Relaxed structures: Ga3Cu on amorphous ZrO2

The learned potential PET-MAD made the oxide and the electrode by melting and quenching. DFT then relaxed the atoms toward forces of 0.1 eV/Å.

A periodic stack of oxide and electrode (Cu18Ga53O84Zr42), relaxed in r2SCAN:
197
Lattice="10.5 0 0 0 10.5 0 0 0 27.2505" pbc="T T T"
Zr 3.308 2.172 0.06
Zr 0.983 5.612 0.3
Zr 9.291 8.962 0.605
O 7.926 7.275 0.728
Zr 9.927 1.983 0.822
Zr 6.675 0.664 1.009
O 0.386 3.856 1.08
O 0.141 0.009 1.228
O 5.133 2.312 1.192
O 0.127 7.371 1.197
O 3.361 10.492 1.16
O 4.912 7.725 1.264
O 7.877 2.439 1.378
Zr 6.62 4.057 1.795
O 4.736 5.211 1.831
O 7.632 9.488 1.781
O 2.487 2.26 2.013
O 1.996 5.67 2.189
O 2.445 8.325 2.337
Zr 6.984 7.598 2.437
Zr 1.796 10.266 2.445
O 7.509 5.555 2.813
Zr 3.768 6.796 2.799
O 10.261 2.159 2.93
O 5.827 0.523 2.984
Zr 1.217 3.698 3.129
Zr 4.262 2.031 3.237
Zr 0.704 7.207 3.233
O 8.751 7.665 3.538
O 5.85 3.401 3.612
O 10.401 5.312 3.598
O 0.434 9.239 3.673
O 5.406 7.428 3.905
O 2.831 0.527 4.034
O 8.52 0.304 4.108
O 3.085 3.635 4.112
O 2.453 6.851 4.5
Zr 8.708 5.801 4.639
Zr 6.539 0.257 4.92
Zr 9.458 2.019 4.91
O 8.474 3.836 4.93
O 0.778 3.052 5.095
Zr 9.449 9.233 5.114
O 4.887 1.612 5.208
O 6.786 5.736 5.522
O 10.381 7.272 5.472
O 7.447 8.895 5.548
Zr 6.298 3.584 5.569
O 7.4 1.819 5.885
O 5.039 9.575 5.907
Zr 3.31 0.154 5.968
Zr 5.808 7.546 6.016
Zr 2.672 3.587 6.142
O 10.052 0.411 6.162
Zr 1.98 7.201 6.408
O 2.067 9.194 6.443
O 4.604 4.04 6.461
O 4.064 7.1 6.897
O 2.681 1.764 6.993
O 1.783 5.208 7
Ga 9.98 0.636 8.122
Ga 7.722 7.016 8.26
Cu 10.088 2.898 8.845
Ga 0.94 4.889 8.837
Ga 8.44 4.655 8.953
Ga 4.093 6.648 8.968
Ga 1.959 2.146 9.11
Ga 9.232 9.006 9.242
Ga 5.817 4.846 9.514
Ga 4.405 2.764 9.648
Cu 9.83 6.665 9.642
Ga 7.978 2.079 9.683
Ga 1.677 10.154 9.673
Ga 5.759 0.615 9.779
Ga 1.647 7.426 9.768
Ga 6.436 8.46 10.005
Ga 3.936 9.08 10.354
Cu 7.5 6.262 10.799
Cu 7.913 10.321 10.966
Ga 0.04 2.354 11.191
Ga 2.102 4.785 11.207
Ga 10.415 10.206 11.484
Cu 8.963 8.134 11.684
Ga 9.603 5.601 11.9
Cu 6.829 1.763 12.065
Ga 7.001 4.218 12.054
Ga 4.404 0.771 12.256
Ga 2.446 7.514 12.354
Ga 4.446 4.704 12.483
Ga 6.268 7.013 12.791
Ga 2.737 2.542 13.003
Cu 4.431 8.834 12.975
Cu 0.481 3.861 13.06
Ga 6.53 10.026 13.246
Ga 8.783 2.415 13.363
Cu 8.9 10.223 13.412
Cu 0.584 1.105 13.616
Ga 0.476 8.79 13.814
Ga 5.65 2.531 14.118
Cu 4.218 6.594 14.067
Ga 8.535 7.752 14.139
Ga 2.664 10.148 14.111
Ga 1.886 5.848 14.324
Ga 9.797 5.456 14.554
Cu 3.683 4.074 14.843
Ga 7.22 4.688 14.758
Ga 1.44 2.963 15.228
Cu 6.442 6.999 15.397
Ga 9.08 0.833 15.569
Cu 9.413 3.301 15.572
Ga 4.668 8.767 15.633
Cu 7.29 9.562 15.567
Cu 0.194 7.328 15.915
Cu 5.664 3.514 16.474
Ga 4.428 5.826 16.521
Ga 5.997 0.923 16.667
Cu 2.107 8.906 16.671
Ga 8.31 7.623 16.989
Ga 1.371 0.906 17.145
Ga 3.447 2.851 17.215
Ga 1.924 6.361 17.304
Ga 9.415 5.195 17.371
Ga 10.273 9.322 17.407
Ga 3.808 10.444 17.602
Ga 1.163 3.865 17.846
Ga 6.733 5.584 17.783
Ga 9.583 2.206 17.884
Ga 7.935 10.272 18.04
Ga 7.153 2.869 18.273
Ga 3.735 7.794 18.433
Ga 6.339 8.216 18.757
O 6.553 2.97 20.136
O 4.557 4.993 20.518
O 6.874 7.912 20.696
O 8.357 5.051 20.811
O 5.346 10.442 20.775
O 3.319 1.831 20.944
Zr 6.455 5.898 20.886
O 0.927 6.968 20.906
O 1.788 4.534 21.124
Zr 10.338 5.271 21.244
O 8.017 0.963 21.305
Zr 4.872 3.072 21.306
O 10.207 3.098 21.414
Zr 3.072 6.246 21.443
O 1.368 0.286 21.615
Zr 8.153 2.887 21.59
Zr 0.702 8.887 21.637
O 2.838 8.483 21.676
Zr 6.976 9.848 21.716
Zr 3.615 10.336 21.77
Zr 1.67 2.589 22.001
O 9.176 8.945 21.99
O 5.038 6.728 22.243
O 6.433 4.27 22.389
O 3.469 3.693 22.76
O 5.603 1.969 23.027
O 10.053 5.476 23.146
O 5.298 9.56 23.199
O 2.718 6.243 23.474
O 3.085 0.676 23.59
O 0.665 8.411 23.631
O 8.489 2.805 23.65
O 7.631 10.326 23.891
O 1.213 3.024 23.996
Zr 5.353 7.552 24.032
Zr 9.07 8.889 24.017
O 7.423 7.56 24.108
Zr 6.141 3.69 24.361
O 10.14 0.169 24.64
Zr 5.066 0.735 24.645
Zr 2.879 4.27 24.602
Zr 9.802 4.349 24.805
O 7.735 4.883 24.859
O 4.815 5.251 24.863
O 3.755 8.441 24.938
Zr 1.958 7.478 24.952
Zr 1.614 0.469 25.137
Zr 8.489 1.331 25.095
O 4.202 2.729 25.24
O 1.262 5.46 25.42
O 6.574 1.945 25.52
O 3.564 0.485 26.032
O 9.184 8.233 25.98
O 9.536 2.747 26.127
Zr 7.76 6.536 26.098
O 5.748 7.248 26.091
O 1.672 9.225 26.122
O 9.592 5.554 26.478
O 1.393 1.71 26.697
O 5.702 10.121 26.804
O 3.057 4.269 26.906
O 2.839 6.964 26.89
O 8.526 0.427 27.07
Zr 4.636 5.782 27.093
Zr 3.883 9.046 27.091
O 6.532 4.95 27.212

A periodic stack of oxide and electrode (Cu18Ga53O84Zr42), relaxed in r2SCAN:
197
Lattice="10.5 0 0 0 10.5 0 0 0 27.4283" pbc="T T T"
O 5.274 7.38 0.03
O 8.04 7.406 0.015
Zr 6.794 1.2 0.272
Zr 1.667 3.625 0.418
Zr 6.539 5.944 0.447
O 2.309 1.706 0.889
Zr 8.844 3.561 0.873
O 2.747 7.15 1.241
O 0.054 4.908 1.305
O 4.935 1.555 1.366
O 10.383 2.416 1.377
Zr 8.721 9.02 1.441
Zr 1.696 8.971 1.606
O 10.189 7.43 1.716
O 7.171 2.86 1.811
O 8.048 5.315 1.913
O 2.872 4.047 2.03
O 8.009 0.482 2.133
O 10.483 9.978 2.13
O 5.395 5.537 2.174
O 2.974 10.293 2.524
Zr 3.456 2.049 2.662
O 7.496 8.17 2.698
Zr 3.185 6.026 2.907
Zr 10.134 1.243 3.059
Zr 9.967 5.962 3.098
Zr 6.712 4.72 3.39
Zr 6.811 1.381 3.609
O 1.471 1.971 3.626
O 5.312 3.11 3.61
O 1.969 8.132 3.554
O 5.566 10.193 3.667
O 4.366 7.368 3.84
O 1.286 5.524 3.887
O 8.694 2.34 3.964
Zr 3.72 9.391 4.25
O 8.712 4.942 4.4
O 9.775 7.479 4.469
Zr 6.728 8.597 4.527
O 3.679 1.42 4.724
O 3.628 4.824 4.762
O 7.786 10.365 4.782
O 6.6 6.312 4.858
O 10.42 0.428 5.036
O 6.679 2.498 5.545
Zr 1.063 7.932 5.464
Zr 1.742 1.369 5.555
O 2.288 9.82 5.611
Zr 4.726 3.23 5.691
O 5.087 8.6 5.786
O 0.347 3.177 5.852
Zr 1.65 4.767 5.876
Zr 8.724 2.972 6.04
Zr 8.632 6.298 6.043
Zr 4.647 6.546 5.952
O 2.615 6.786 6.105
O 7.907 8.242 6.288
Zr 9.028 10.098 6.338
O 0.164 6.084 6.374
O 2.806 2.989 6.627
O 5.226 4.78 6.762
O 0.1 8.93 6.928
O 8.312 4.622 7.035
O 8.743 1.339 7.185
Ga 2.379 3.104 8.661
Ga 0.583 9.147 8.876
Ga 1.572 5.532 9.017
Ga 4.64 7.318 8.972
Ga 0.818 1.179 9.223
Ga 9.642 7.351 9.939
Ga 5.145 9.692 9.996
Ga 2.269 7.833 10.12
Ga 7.143 7.825 10.092
Ga 4.388 3.579 10.207
Ga 6.213 5.424 10.23
Ga 3.182 0.857 10.349
Ga 7.528 3.013 10.43
Ga 10.305 3.398 10.373
Ga 7.521 0.157 10.558
Cu 5.593 1.546 10.668
Cu 8.615 5.152 10.855
Cu 3.613 5.786 10.96
Cu 0.574 5.816 11.211
Ga 9.91 10.427 11.152
Cu 4.294 8.011 11.718
Cu 1.189 1.65 11.781
Ga 2.154 3.93 11.84
Cu 0.373 8.316 12.042
Ga 6.854 8.226 12.612
Ga 2.604 9.797 12.577
Cu 5.172 10.211 12.67
Ga 4.289 2.173 12.766
Ga 2.151 6.901 12.942
Ga 8.174 4.02 13.149
Ga 9.533 6.253 13.08
Ga 9.571 1.952 13.437
Ga 4.43 5.511 13.376
Ga 6.963 1.39 13.47
Cu 0.4 10.438 13.466
Ga 9.095 8.79 13.88
Cu 5.982 3.658 14.043
Ga 1.489 2.45 14.202
Ga 6.838 6.143 14.35
Ga 4.596 8.144 14.292
Cu 3.669 3.524 14.722
Cu 6.777 9.637 14.687
Cu 10.036 4.108 14.888
Ga 1.807 5.095 14.904
Ga 4.41 0.373 14.986
Ga 1.851 10.216 15.38
Ga 10.085 6.655 15.567
Ga 9.611 0.306 15.711
Ga 2.222 7.704 15.674
Ga 7.338 3.929 16.199
Ga 6.955 1.025 16.332
Cu 2.733 1.927 16.312
Cu 8.483 8.696 16.465
Ga 5.025 3.179 17.016
Cu 2.945 4.454 17.148
Ga 6.012 9.065 17.139
Ga 0.489 2.727 17.19
Ga 7.403 6.527 17.169
Cu 9.338 4.796 17.316
Ga 4.897 6.133 17.286
Cu 4.567 0.736 17.506
Ga 1.91 0.242 18.022
Ga 8.584 2.392 18.075
Ga 2.589 6.942 18.072
Ga 9.855 7.228 18.094
Ga 10.09 9.862 18.173
Ga 0.933 5.066 18.537
Ga 3.802 9.108 18.564
Ga 3.027 2.537 18.859
Ga 7.683 10.286 18.87
Ga 6.059 1.944 19.322
O 7.628 8.898 20.356
O 0.714 5.073 20.455
O 4.117 9.435 20.475
Zr 9.608 8.596 20.904
O 5.617 2.967 21.046
O 8.318 3.883 21.247
O 1.24 8.373 21.202
O 3.453 4.911 21.309
Zr 2.17 6.407 21.312
Zr 5.957 9.361 21.419
Zr 3.743 3.083 21.861
O 9.516 10.274 21.896
Zr 9.958 4.67 21.977
O 9.241 6.848 21.951
Zr 2.649 9.656 22.06
O 2.504 1.366 22.192
O 6.728 0.417 22.426
O 3.478 7.509 22.466
Zr 6.888 3.565 22.569
O 6.473 7.787 22.588
O 1.141 5.792 22.95
O 4.441 9.874 22.967
O 0.127 3.16 23.167
O 5.125 2.515 23.505
O 5.738 4.994 23.494
Zr 8.537 0.282 23.554
O 1.484 10.012 23.741
O 2.824 3.598 23.847
O 8.631 4.831 23.774
Zr 5.015 6.971 23.764
O 7.85 2.296 23.877
Zr 8.431 6.909 23.865
Zr 1.52 1.726 24.002
Zr 5.306 0.638 24.221
O 9.16 8.848 24.169
O 10.092 1.134 24.705
Zr 1.812 5.229 24.779
O 6.94 10.142 24.836
O 6.843 7.05 25.047
O 2.039 7.502 25.008
O 3.24 1.028 25.094
Zr 9.285 3.217 25.068
O 10.11 6.73 25.139
Zr 0.507 8.741 25.082
O 3.816 5.756 25.202
O 4.655 8.396 25.221
Zr 4.736 3.763 25.305
O 0.779 3.423 25.702
O 5.515 1.886 26.071
Zr 6.555 8.702 26.314
O 3.308 3.391 26.641
O 6.051 4.58 26.603
O 8.988 4.78 26.636
Zr 3.351 7.516 26.616
O 8.299 2.303 26.763
O 1.576 5.69 26.821
Zr 3.721 0.903 27.074
O 0.242 8.567 27.064
Zr 10.137 6.447 27.235
O 2.756 9.438 27.236
O 5.385 10.171 27.162
O 7.902 9.98 27.274

A periodic stack of oxide and electrode (Cu18Ga53O84Zr42), relaxed in r2SCAN:
197
Lattice="10.5 0 0 0 10.5 0 0 0 27.2978" pbc="T T T"
O 2.787 2.055 0.025
Zr 7.477 9.392 0.02
Zr 3.792 4.012 0.154
O 5.57 5.196 0.168
O 9.345 3.189 0.317
Zr 7.374 2.009 0.424
O 1.625 8.138 0.531
O 0.732 0.715 0.8
O 9.568 8.802 0.825
O 5.973 0.129 1.027
O 8.479 0.489 1.141
O 2.818 5.593 1.058
O 7.894 5.84 1.276
O 3.317 10.267 1.333
Zr 5.87 6.671 1.55
O 1.169 3.259 1.712
O 0.133 5.785 1.656
O 4.471 8.07 1.802
O 7.175 8.308 1.935
O 7.258 3.088 2.139
Zr 2.436 1.546 2.157
O 3.825 3.447 2.249
Zr 9.595 3.782 2.329
Zr 9.074 7.132 2.436
Zr 2.389 8.507 2.402
Zr 9.955 10.418 2.409
Zr 5.302 9.787 2.889
Zr 2.141 4.827 2.954
O 0.174 8.392 3.139
O 1.523 10.433 3.102
O 9.862 1.942 3.226
Zr 5.598 2.595 3.248
O 4.173 1.091 3.264
O 8.69 5.203 3.43
O 5.788 6.003 3.377
O 2.335 6.781 3.544
O 6.565 0.812 3.71
O 3.64 9.219 3.949
O 0.403 4.285 4.067
O 8.987 10.035 4.125
O 2.149 2.159 4.38
O 8.645 7.363 4.492
O 6.199 8.887 4.644
O 2.958 4.75 4.89
O 5.549 3.411 4.966
Zr 2.538 0.072 5.075
Zr 6.263 6.873 5.062
Zr 0.201 2.339 5.189
Zr 9.37 5.427 5.289
Zr 10.262 8.705 5.309
Zr 7.45 10.357 5.339
O 0.504 0.363 5.604
Zr 2.598 6.714 5.671
O 1.844 8.706 5.705
O 0.364 6.669 5.817
O 9.077 3.477 5.888
O 4.537 6.954 5.957
O 7.385 5.486 6.076
Zr 3.319 3.231 6.222
O 7.326 1.506 6.376
O 3.533 1.066 6.525
Zr 6.939 3.425 6.545
O 8.697 9.181 6.564
O 1.301 3.057 6.78
O 5.053 3.292 7.37
Ga 3.151 5.272 8.338
Ga 3.894 0.541 8.43
Ga 8.168 9.146 8.485
Ga 0.346 3.294 8.595
Ga 1.602 7.157 9.023
Ga 6.536 0.45 9.189
Ga 5.31 2.816 9.255
Ga 7.434 6.826 9.276
Ga 3.607 8.733 9.274
Ga 7.523 4.229 9.388
Ga 9.874 5.898 9.353
Ga 8.691 1.86 9.46
Ga 10.442 8.906 9.613
Ga 2.666 2.46 9.797
Ga 4.948 6.553 9.767
Ga 0.655 0.77 9.865
Cu 1.508 4.861 10.122
Cu 3.998 4.398 10.593
Ga 3.533 0.045 11.421
Ga 6.474 9.695 11.376
Ga 9.112 7.631 11.599
Cu 4.292 8.205 11.646
Ga 8.551 3.687 11.678
Cu 10.391 5.41 11.886
Ga 2.277 6.486 11.987
Ga 1.391 3.503 12.217
Cu 3.595 2.396 12.293
Ga 5.822 3.785 12.342
Cu 1.474 1.02 12.477
Cu 4.69 5.93 12.504
Ga 6.691 7.261 12.48
Ga 10.288 9.768 12.724
Ga 5.576 1.212 13.044
Ga 2.351 8.987 13.176
Ga 8.043 0.277 13.272
Cu 0.379 7.361 13.406
Ga 10.026 2.312 13.575
Ga 8.688 5.712 13.602
Cu 7.582 2.78 13.821
Ga 3.247 4.43 13.844
Ga 5.201 9.082 13.838
Cu 0.641 4.878 14.271
Cu 6.417 4.983 14.53
Ga 2.861 0.944 14.567
Ga 4.62 6.668 14.932
Ga 5.074 2.887 15.195
Ga 9.187 7.793 15.162
Cu 0.845 8.959 15.251
Ga 1.969 6.721 15.364
Ga 7.424 9.54 15.438
Cu 3.316 8.957 15.569
Cu 5.063 0.386 15.653
Cu 9.377 3.076 15.907
Cu 7.36 1.399 16.102
Cu 8.47 5.592 16.135
Ga 2.987 4.094 16.534
Ga 1.093 2.331 16.618
Cu 5.584 8.471 16.639
Ga 7.207 3.673 16.839
Ga 0.276 4.867 16.856
Ga 9.5 0.674 17.055
Ga 6.088 6.013 17.102
Ga 1.816 10.446 17.055
Ga 7.935 7.755 17.494
Ga 10.334 8.751 17.624
Ga 3.718 7.271 17.683
Ga 5.261 1.841 17.775
Ga 4.142 10.011 17.952
Ga 6.997 10.198 18.179
Ga 1.291 6.73 18.263
Ga 4.715 4.237 18.364
O 1.378 6.146 20.159
O 4.051 4.397 20.326
O 2.113 9.745 20.706
O 4.164 7.634 20.793
Zr 4.117 9.713 20.828
O 4.623 1.178 20.967
O 6.789 3.391 20.967
O 9.725 8.15 20.995
Zr 3.182 6.067 21.159
Zr 4.843 2.971 21.577
O 9.602 4.506 21.56
Zr 0.086 6.353 21.713
Zr 0.541 9.63 21.8
O 6.033 9.295 21.901
Zr 7.829 8.365 22.047
O 6.865 6.274 22.062
O 0.88 1.296 22.163
Zr 7.699 4.295 22.33
O 1.599 7.576 22.508
Zr 0.251 3.075 22.666
O 1.377 4.86 22.691
O 8.925 9.98 22.764
O 3.979 5.512 22.985
O 3.592 9.97 23.02
O 3.378 2.684 23.062
O 9.25 6.949 23.166
O 8.942 2.683 23.445
O 5.987 3.777 23.369
O 6.65 1 23.723
Zr 5.743 6.384 23.731
O 1.076 9.812 23.713
Zr 2.425 0.952 23.93
O 7.062 8.232 23.96
Zr 5.454 9.762 23.972
O 4.436 7.872 24.217
Zr 2.374 8.203 24.345
Zr 8.646 0.731 24.383
Zr 2.636 4.466 24.354
O 1.265 2.783 24.491
O 7.366 5.686 24.717
O 4.31 1.02 24.952
Zr 5.776 2.524 24.98
Zr 8.883 7.408 25.078
O 2.427 6.338 25.235
O 4.287 3.97 25.41
O 0.502 7.861 25.533
O 8.966 9.409 25.621
O 10.376 1.027 25.669
O 2.452 9.937 25.746
O 7.3 3.34 26.037
O 7.451 0.805 26.058
O 5.59 9.49 26.059
O 9.664 5.814 26.23
O 1.768 4.282 26.442
O 7.428 7.424 26.617
Zr 0.4 9.642 26.62
Zr 7.733 5.188 26.714
Zr 0.704 2.505 26.882
Zr 4.305 0.309 26.982
Zr 1.117 6.281 27.052
O 5.296 2.251 27.158

A periodic stack of oxide and electrode (Cu18Ga53O84Zr42), relaxed in r2SCAN:
197
Lattice="10.5 0 0 0 10.5 0 0 0 27.0375" pbc="T T T"
O 5.998 3.965 0.039
Zr 0.23 7.323 -0.002
Zr 7.175 8.802 0.042
Zr 7.631 5.385 0.126
O 7.986 0.144 0.212
O 8.566 3.211 0.228
Zr 6.77 1.99 0.31
Zr 4.16 5.969 0.511
O 2.122 6.079 0.481
O 10.337 1.405 0.992
O 8.325 7.393 1.123
O 3.815 7.983 1.245
O 2.542 0.199 1.336
O 0.516 3.867 1.288
O 10.436 9.184 1.341
O 5.216 1.548 1.626
O 3.445 4.256 1.736
O 6.089 9.173 1.903
O 0.253 6.694 2.013
O 7.996 4.768 2.096
O 5.479 6.177 2.114
O 7.615 1.914 2.279
Zr 9.274 3.084 2.26
Zr 1.611 5.195 2.405
Zr 0.907 0.296 2.459
Zr 3.933 2.526 2.822
Zr 9.458 7.978 2.994
Zr 6.641 0.289 3.095
Zr 4.763 7.971 3.081
O 8.475 9.811 3.304
O 2.191 1.652 3.514
Zr 6.683 5.263 3.523
O 10.098 1.649 3.591
O 2.883 6.631 3.558
O 10.36 4.266 3.709
O 5.218 3.788 3.945
O 7.987 6.834 4.041
O 0.463 9.412 3.993
O 5.028 1.206 4.208
O 3.404 9.103 4.245
O 2.488 4.061 4.288
O 5.981 9.189 4.439
O 5.423 6.58 4.719
O 0.038 6.927 4.682
Zr 0.874 2.8 4.817
O 7.711 4.114 4.892
O 7.514 1.194 4.993
Zr 1.833 7.928 4.966
Zr 9.248 0.167 5.12
Zr 3.779 5.341 5.239
Zr 9.341 5.385 5.447
Zr 6.115 2.642 5.596
Zr 4.568 10.089 5.734
Zr 7.07 7.796 5.872
O 0.298 1.226 5.985
O 8.574 9.022 5.95
O 2.624 6.555 6.194
O 0.092 4.049 6.332
O 4.943 4.253 6.516
O 4.997 1.337 6.715
O 8.135 6.318 6.677
O 5.531 8.708 6.9
Ga 2.299 9.571 7.645
Ga 0.456 0.876 7.966
Ga 7.602 3.027 8.34
Ga 0.001 3.402 8.269
Ga 5.565 4.764 8.311
Ga 3.968 1.007 8.454
Ga 8.484 0.518 8.618
Ga 5.184 8.462 8.895
Ga 2.758 7.395 9.215
Ga 2.517 3.059 9.364
Ga 1.197 5.359 9.595
Ga 6.146 0.221 9.655
Ga 6.804 6.605 9.71
Ga 5.313 2.879 10.014
Ga 8.836 4.444 10.092
Cu 3.913 5.231 10.088
Ga 1.264 9.466 10.154
Cu 7.779 2.162 10.69
Ga 9.473 0.369 11.065
Ga 1.677 1.345 11.118
Ga 9.052 8.265 11.05
Cu 0.882 7.273 11.175
Ga 3.815 9.995 11.436
Cu 3.403 7.292 11.642
Cu 8.043 6.013 11.806
Cu 5.656 1.37 11.912
Cu 10.465 5.093 11.865
Ga 2.47 4.555 12.053
Ga 5.475 5.82 12.09
Ga 6.787 9.654 12.095
Ga 10.06 2.705 12.157
Ga 6.885 3.608 12.541
Ga 3.531 2.168 12.822
Cu 7.946 1.293 13.079
Ga 1.682 8.46 13.266
Cu 9.833 7.267 13.372
Ga 4.601 8.472 13.431
Ga 7.359 7.563 13.677
Ga 9.384 9.682 13.727
Ga 1.479 0.613 13.76
Cu 3.699 6.093 13.802
Ga 9.008 4.871 13.954
Ga 1.168 5.752 14.011
Ga 5.76 0.852 14.268
Cu 2.867 3.831 14.532
Ga 9.856 2.014 14.618
Ga 5.369 4.537 14.74
Cu 7.459 3.09 14.901
Cu 3.425 1.392 15.203
Cu 5.523 7.107 15.305
Cu 8.043 0.502 15.512
Cu 4.551 9.612 15.562
Cu 0.915 7.65 15.662
Ga 2.085 9.878 16.106
Ga 3.231 7.414 16.31
Ga 6.893 8.841 16.424
Cu 1.786 5.374 16.485
Ga 9.674 8.987 16.595
Ga 7.203 5.795 16.689
Ga 9.767 6.184 16.654
Ga 2.843 3.151 16.858
Ga 0.017 3.683 16.886
Ga 5.709 0.895 16.997
Ga 0.163 1.025 17.092
Ga 5.841 3.474 17.063
Ga 8.26 2.488 17.26
Ga 4.021 5.245 17.823
Ga 4.09 9.576 18.049
Ga 5.365 7.369 18.106
Ga 8.263 10.44 18.176
Ga 2.828 1.223 18.425
O 0.394 9.949 20.345
O 2.669 1.537 20.381
O 7.328 2.258 20.45
O 0.103 3.001 20.369
O 7.534 5.696 20.527
O 2.752 7.666 20.802
O 5.545 10.482 20.765
O 0.002 6.54 20.889
O 5.261 7.636 20.949
Zr 7.439 0.341 20.985
O 4.913 4.183 21.072
Zr 0.634 1.297 21.166
Zr 6.966 3.929 21.306
O 2.387 4.644 21.333
Zr 0.841 8.336 21.326
Zr 0.316 4.68 21.438
Zr 3.899 6.075 21.547
Zr 4.104 9.311 21.46
Zr 3.532 2.78 21.746
Zr 7.125 7.165 21.669
O 8.156 8.924 21.701
O 9.276 1.107 22.103
O 2.282 9.555 22.445
O 8.82 4.139 22.461
O 1.636 2.172 22.757
O 5.684 6.136 22.933
O 4.19 1.259 22.992
O 6.519 3.133 23.145
O 7.072 0.319 23.16
O 3.098 6.801 23.334
O 0.136 8.627 23.301
O 0.612 5.04 23.436
O 8.295 6.972 23.424
O 4.834 8.969 23.353
Zr 8.344 2.043 23.693
O 3.621 3.797 23.651
Zr 8.646 9.138 23.792
Zr 9.158 5.31 24.229
Zr 2.118 8.604 24.311
Zr 5.398 0.303 24.464
Zr 2.591 1.895 24.593
Zr 2.294 5.319 24.622
Zr 5.319 7.289 24.633
O 9.186 0.364 24.743
O 9.532 3.248 24.806
Zr 5.518 3.728 24.865
O 6.824 8.79 24.917
O 3.144 10.384 25.012
O 7.297 4.957 25.094
O 1.139 6.874 25.182
O 6.867 1.879 25.281
O 4.432 2.095 25.512
O 4.311 5.407 25.504
O 0.923 1.288 25.71
O 1.863 3.643 25.664
O 3.683 7.914 25.653
O 9.213 8.532 25.949
O 9.554 5.648 26.315
O 1.325 9.098 26.272
Zr 0.116 2.998 26.506
O 5.355 10.14 26.491
Zr 10.076 10.374 26.55
O 6.121 6.905 26.629
Zr 3.464 9.583 27.023
